Relaxed structures from a DFT study of the aqueous cleavage of the Si-Si bond of Si(SiH3)(SnH3)(OH)-SiH3 (a cluster model of SiGeSn) by HF2⁻; 3 further explicit waters

They can include metastable forms and fragments. Learned potentials proposed many of the starting structures.

The reactants' complex (2 F, 17 H, 4 O, 3 Si and 1 Sn atoms, charge -1, singlet), relaxed in B3LYP-D4 in a continuum of water:
27
pbc="F F F"
O 0.493 0.792 -1.317
Si -0.443 -0.59 -1.349
Si -1.806 -0.464 -3.252
Sn -1.977 -0.77 0.743
Si 0.886 -2.528 -1.413
F 0.433 1.356 3.577
F 1.119 2.888 2.011
O 1.569 -0.872 2.5
O -0.541 3.176 -0.138
O 2.346 0.954 0.551
H 1.228 0.83 -0.63
H -1.001 -0.376 -4.5
H -2.65 -1.687 -3.317
H -2.7 0.724 -3.187
H -2.246 0.756 1.483
H -1.312 -1.812 1.943
H -3.518 -1.422 0.335
H -0.003 -3.721 -1.436
H 1.752 -2.614 -0.206
H 1.761 -2.569 -2.617
H 0.744 2.097 2.849
H 1.101 -0.144 2.967
H 0.86 -1.451 2.179
H 0.02 3.119 0.666
H -0.282 2.383 -0.65
H 2.156 0.207 1.167
H 2.008 1.737 1.041

The products' complex (2 F, 17 H, 4 O, 3 Si and 1 Sn atoms, charge -1, singlet), relaxed in B3LYP-D4 in a continuum of water:
27
pbc="F F F"
O 0.037 0.103 -1.032
Si 1.602 -0.333 -0.592
Si 2.115 -0.899 1.64
Sn 3.424 -0.451 -2.452
Si -1.288 0.843 2.812
F 1.268 -2.043 -0.928
F 1.985 1.348 -0.307
O -3.677 0.361 -0.356
O -2.061 -1.659 -1.295
O -1.593 2.141 -0.414
H -0.602 -0.636 -1.166
H 3.556 -1.281 1.749
H 1.909 0.213 2.614
H 1.339 -2.067 2.149
H 4.729 -1.534 -2.086
H 4.221 1.034 -2.862
H 2.829 -1.045 -3.97
H -0.988 0.277 4.152
H -0.393 1.996 2.56
H -2.701 1.291 2.781
H -1.074 -0.202 1.785
H -4.357 0.627 -0.993
H -2.997 1.081 -0.387
H -2.042 -2.365 -0.632
H -2.711 -0.998 -0.947
H -0.91 1.457 -0.647
H -1.62 2.741 -1.175

An intermediate (2 F, 17 H, 4 O, 3 Si and 1 Sn atoms, charge -1, singlet), relaxed in B3LYP-D4 in a continuum of water:
27
pbc="F F F"
O 0.273 -0.586 -1.55
Si 0.543 0.853 -0.712
Si 2.211 2.261 -1.547
Sn 3.043 -0.8 0.246
Si 0.161 0.876 1.597
F -0.874 1.633 -1.276
F -4.436 1.939 1.09
O -2.501 -1.73 0.969
O -3.27 0.441 -0.436
O -0.192 -2.828 -0.018
H -0.463 -0.546 -2.183
H 3.096 1.544 -2.503
H 3.033 2.755 -0.411
H 1.663 3.453 -2.263
H 4.414 -0.4 1.307
H 2.605 -2.32 1.072
H 4.012 -1.563 -1.037
H 1.276 1.641 2.217
H 0.134 -0.485 2.189
H -1.118 1.551 1.972
H 0.561 -2.868 0.595
H -3.182 -2.416 0.904
H -2.472 0.881 -0.788
H -2.947 -0.365 0.054
H -3.94 1.321 0.466
H -1.666 -2.165 0.659
H 0.032 -2.076 -0.614

An intermediate (2 F, 17 H, 4 O, 3 Si and 1 Sn atoms, charge -1, singlet), relaxed in B3LYP-D4 in a continuum of water:
27
pbc="F F F"
O 1.655 0.37 -0.618
Si 1.227 -1.199 -0.882
Si 2.002 -2.501 0.924
Sn -1.239 -1.408 -1.663
Si -1.242 -0.953 2.418
F 2.109 -1.717 -2.175
F -0.615 3.418 1.105
O -1.686 2.589 -1.237
O 0.71 1.556 1.717
O 0.707 2.04 -2.399
H 1.339 1.051 -1.294
H 1.312 -3.816 0.928
H 1.807 -1.824 2.228
H 3.459 -2.739 0.722
H -1.356 -1.011 -3.335
H -2.279 -0.341 -0.809
H -1.838 -3.004 -1.47
H -1.007 -2.077 1.41
H -1.068 -1.802 3.676
H -2.767 -0.978 2.372
H -0.182 2.286 -2.029
H -1.375 2.908 -0.359
H -2.067 1.713 -1.06
H 0.064 0.807 2.009
H -0.004 2.57 1.384
H 1.196 2.874 -2.468
H 1.136 1.19 0.905
